Relaxed crystal structures

Fe2CoNi2Pt (P4/mmm), relaxed in r2SCAN:
{"group": "P4/mmm", "cell": {"a": 2.606, "c": 10.626}, "sites": [["Pt", "1a", 0, 0, 0], ["Fe", "2h", 0.5, 0.5, 0.1833], ["Ni", "2g", 0, 0, 0.3457], ["Co", "1d", 0.5, 0.5, 0.5]]}
